Relaxed structures: P6/mmm VB2(10-11) on P-4m2 AlInAs2(100) [zincblende (110)]

4 cells of VB2(10-11) on 2 of AlInAs2(100), with [1-210] along [001]; the film is strained by +4.4% and −1.2% in the plane and −0.4% along its normal. The learned potential PET-MAD placed the film on the substrate, for up to three pairs of terminations. DFT then relaxed up to 6 Å on each side of the interface, with the rest of the substrate held and the rest of the film rigid, and the same atoms of each slab alone.

The interface (12 Al, 24 As, 48 B, 12 In and 24 V atoms), relaxed in r2SCAN+rVV10:
120
Lattice="0 5.8982 0 -8.2796 0 0 0 0 50.4" pbc="T T F"
As -6.212 4.077 7.678
As -2.072 4.077 7.678
In -4.142 5.458 8.333
In -0.002 5.458 8.333
As -8.278 1.599 9.924
As -4.139 1.599 9.924
Al -6.208 2.947 9.86
Al -2.068 2.947 9.86
As -6.206 4.267 11.982
As -2.066 4.267 11.982
In -8.275 5.884 12.02
In -4.136 5.884 12.02
As -4.14 1.601 14.065
As 0 1.601 14.065
Al -6.21 2.949 14.065
Al -2.07 2.949 14.065
In -4.14 0 16.135
In 0 0 16.135
As -6.21 4.297 16.135
As -2.07 4.297 16.135
As -4.14 1.601 18.205
As 0 1.601 18.205
Al -6.21 2.949 18.205
Al -2.07 2.949 18.205
In -4.14 0 20.275
In 0 0 20.275
As -6.21 4.297 20.275
As -2.07 4.297 20.275
As -4.14 1.601 22.345
As 0 1.601 22.345
Al -6.21 2.949 22.345
Al -2.07 2.949 22.345
In -4.14 0 24.415
In 0 0 24.415
As -6.21 4.297 24.415
As -2.07 4.297 24.415
As -0.033 1.539 26.528
As -4.15 1.654 26.461
Al -6.276 2.911 26.47
Al -2.043 2.963 26.485
In -4.154 5.782 28.346
As -6.236 4.275 28.527
As -2.085 4.26 28.571
In -0.008 0.007 28.7
As -0.01 1.944 30.596
Al -2.343 2.803 30.604
As -4.152 1.048 30.688
Al -6.232 3.625 30.9
B -2.901 0.735 32.327
B -7.139 2.15 32.407
B -2.982 3.688 32.424
B -7.161 5.125 32.39
V -0.608 0.736 32.847
V -4.829 2.212 32.822
V -4.753 5.167 32.782
V -0.591 3.664 32.852
B -2.359 5.163 32.923
B -6.542 0.689 32.987
B -2.408 2.197 33.04
B -6.583 3.651 33.066
B -5.399 0.718 34.339
B -1.268 5.139 34.344
B -1.252 2.19 34.361
B -5.404 3.667 34.362
V -3.017 0.714 34.703
V -7.162 2.184 34.728
V -3.062 3.669 34.663
V -7.19 5.135 34.683
B -0.666 0.716 35.019
B -4.817 2.189 35.024
B -0.672 3.667 35.016
B -4.793 5.146 34.988
B -7.797 0.714 36.319
B -3.65 2.189 36.307
B -7.797 3.663 36.318
B -3.655 5.139 36.309
V -5.437 0.712 36.65
V -1.298 2.187 36.646
V -5.426 3.668 36.659
V -1.307 5.14 36.653
B -3.073 0.715 36.966
B -7.213 2.189 36.966
B -3.073 3.664 36.966
B -7.213 5.138 36.966
B -1.908 0.715 38.265
B -6.048 2.189 38.265
B -1.908 3.664 38.265
B -6.048 5.138 38.265
V -7.821 0.713 38.591
V -3.681 2.188 38.591
V -7.821 3.663 38.591
V -3.681 5.137 38.591
B -5.466 0.715 38.913
B -1.326 2.189 38.913
B -5.466 3.664 38.913
B -1.326 5.138 38.913
B -4.31 0.714 40.215
B -0.17 2.188 40.215
B -4.31 3.663 40.215
B -0.17 5.137 40.215
V -1.948 0.714 40.509
V -6.088 2.188 40.509
V -1.948 3.663 40.509
V -6.088 5.137 40.509
B -7.856 0.714 40.879
B -3.716 2.189 40.879
B -7.856 3.663 40.879
B -3.716 5.138 40.879
B -6.752 0.713 42.347
B -2.612 2.188 42.347
B -6.752 3.662 42.347
B -2.612 5.137 42.347
V -4.427 0.713 42.374
V -0.287 2.188 42.374
V -4.427 3.662 42.374
V -0.287 5.137 42.374
B -1.929 0.713 42.777
B -6.069 2.187 42.777
B -1.929 3.662 42.777
B -6.069 5.136 42.777

The strained slab of P6/mmm VB2(10-11) alone (48 B and 24 V atoms), relaxed in r2SCAN+rVV10:
72
Lattice="0 5.8982 0 -8.2796 0 0 0 0 24" pbc="T T F"
B -3.089 0.645 6.839
B -7.228 2.12 6.839
B -3.089 3.594 6.839
B -7.228 5.069 6.839
B -6.558 0.645 7.239
V -0.616 0.645 7.234
V -4.756 2.12 7.234
B -2.418 2.12 7.239
B -6.558 3.594 7.239
V -0.616 3.594 7.234
V -4.756 5.069 7.234
B -2.418 5.069 7.239
B -5.467 0.645 8.72
B -1.328 2.12 8.72
B -5.467 3.594 8.72
B -1.328 5.069 8.72
V -3.088 0.645 9.091
V -7.228 2.119 9.091
V -3.088 3.594 9.091
V -7.228 5.069 9.091
B -0.729 0.645 9.396
B -4.869 2.12 9.396
B -0.729 3.594 9.396
B -4.869 5.069 9.396
B -7.852 0.645 10.695
B -3.712 2.12 10.695
B -7.852 3.594 10.695
B -3.712 5.069 10.695
V -5.483 0.645 11.03
V -1.343 2.12 11.03
V -5.483 3.594 11.03
V -1.343 5.069 11.03
B -3.129 0.645 11.348
B -7.268 2.12 11.348
B -3.129 3.594 11.348
B -7.268 5.069 11.348
B -1.964 0.645 12.646
B -6.103 2.12 12.646
B -1.964 3.594 12.646
B -6.103 5.069 12.646
V -7.876 0.644 12.972
V -3.736 2.119 12.972
V -7.876 3.593 12.972
V -3.736 5.068 12.972
B -5.522 0.645 13.294
B -1.382 2.12 13.294
B -5.522 3.594 13.294
B -1.382 5.069 13.294
B -4.365 0.644 14.596
B -0.226 2.119 14.596
B -4.365 3.593 14.596
B -0.226 5.068 14.596
V -2.003 0.644 14.89
V -6.143 2.119 14.89
V -2.003 3.593 14.89
V -6.143 5.068 14.89
B -7.911 0.644 15.26
B -3.771 2.119 15.26
B -7.911 3.594 15.26
B -3.771 5.068 15.26
B -6.807 0.644 16.728
B -2.668 2.118 16.728
B -6.807 3.593 16.728
B -2.668 5.067 16.728
V -4.483 0.643 16.755
V -0.343 2.118 16.755
V -4.483 3.592 16.755
V -0.343 5.067 16.755
B -1.985 0.643 17.158
B -6.125 2.118 17.158
B -1.985 3.592 17.158
B -6.125 5.067 17.158

The interface (12 Al, 24 As, 48 B, 12 In and 24 V atoms), relaxed in r2SCAN+rVV10:
120
Lattice="0 5.8982 0 -8.2796 0 0 0 0 50.4" pbc="T T F"
As -4.144 1.471 7.545
As -0.004 1.471 7.545
Al -6.213 2.555 8.288
Al -2.074 2.555 8.288
In -8.278 0.035 9.776
In -4.138 0.035 9.776
As -6.209 4.321 9.955
As -2.07 4.321 9.955
As -4.14 1.577 11.942
As 0 1.577 11.942
Al -6.21 2.933 11.997
Al -2.07 2.933 11.997
In -4.14 0 14.04
In 0 0 14.04
As -6.21 4.297 14.04
As -2.07 4.297 14.04
As -4.14 1.601 16.11
As 0 1.601 16.11
Al -6.21 2.949 16.11
Al -2.07 2.949 16.11
In -4.14 0 18.18
In 0 0 18.18
As -6.21 4.297 18.18
As -2.07 4.297 18.18
As -4.14 1.601 20.25
As 0 1.601 20.25
Al -6.21 2.949 20.25
Al -2.07 2.949 20.25
In -4.14 0 22.32
In 0 0 22.32
As -6.21 4.297 22.32
As -2.07 4.297 22.32
As -4.14 1.601 24.39
As 0 1.601 24.39
Al -6.21 2.949 24.39
Al -2.07 2.949 24.39
In -0.035 5.838 26.408
In -4.101 0.011 26.462
As -2.082 4.248 26.48
As -6.196 4.322 26.466
Al -6.221 2.859 28.448
As -0.016 1.548 28.461
As -4.11 1.645 28.505
Al -2.028 2.991 28.626
In -4.396 5.776 30.41
As -2.094 4.479 30.637
In -7.992 0.346 30.759
As -6.274 3.588 30.803
B -5.035 3.342 32.433
B -5.123 0.385 32.541
B -1.012 4.765 32.522
B -1.061 1.845 32.569
V -6.893 1.879 32.907
V -2.731 3.339 32.942
V -6.948 4.793 32.949
V -2.728 0.364 32.978
B -4.509 1.867 33.044
B -0.455 0.366 33.144
B -0.407 3.303 33.097
B -4.541 4.8 33.146
B -7.551 0.372 34.461
B -3.407 1.847 34.457
B -7.549 3.323 34.462
B -3.397 4.792 34.478
V -5.203 0.375 34.793
V -1.05 1.844 34.822
V -5.17 3.323 34.813
V -1.037 4.79 34.851
B -2.82 0.373 35.141
B -6.945 1.848 35.11
B -2.812 3.319 35.138
B -6.966 4.796 35.145
B -1.664 0.369 36.441
B -5.801 1.845 36.427
B -1.663 3.32 36.438
B -5.796 4.794 36.426
V -7.574 0.373 36.776
V -3.448 1.848 36.771
V -7.582 3.316 36.77
V -3.442 4.794 36.766
B -5.218 0.371 37.086
B -1.078 1.845 37.086
B -5.218 3.32 37.086
B -1.078 4.794 37.086
B -4.053 0.371 38.384
B -8.193 1.845 38.384
B -4.053 3.32 38.384
B -8.193 4.794 38.384
V -1.686 0.37 38.71
V -5.826 1.844 38.71
V -1.686 3.319 38.71
V -5.826 4.793 38.71
B -7.611 0.371 39.032
B -3.471 1.845 39.032
B -7.611 3.32 39.032
B -3.471 4.794 39.032
B -6.455 0.37 40.335
B -2.315 1.844 40.335
B -6.455 3.319 40.335
B -2.315 4.793 40.335
V -4.093 0.37 40.628
V -8.233 1.844 40.628
V -4.093 3.319 40.628
V -8.233 4.793 40.628
B -1.721 0.37 40.998
B -5.861 1.845 40.998
B -1.721 3.319 40.998
B -5.861 4.794 40.998
V -6.572 0.369 42.493
B -0.617 0.369 42.467
B -4.757 1.844 42.467
V -2.432 1.843 42.493
V -6.572 3.318 42.493
B -0.617 3.318 42.467
B -4.757 4.793 42.467
V -2.432 4.793 42.493
B -4.074 0.369 42.896
B -8.214 1.843 42.896
B -4.074 3.318 42.896
B -8.214 4.792 42.896
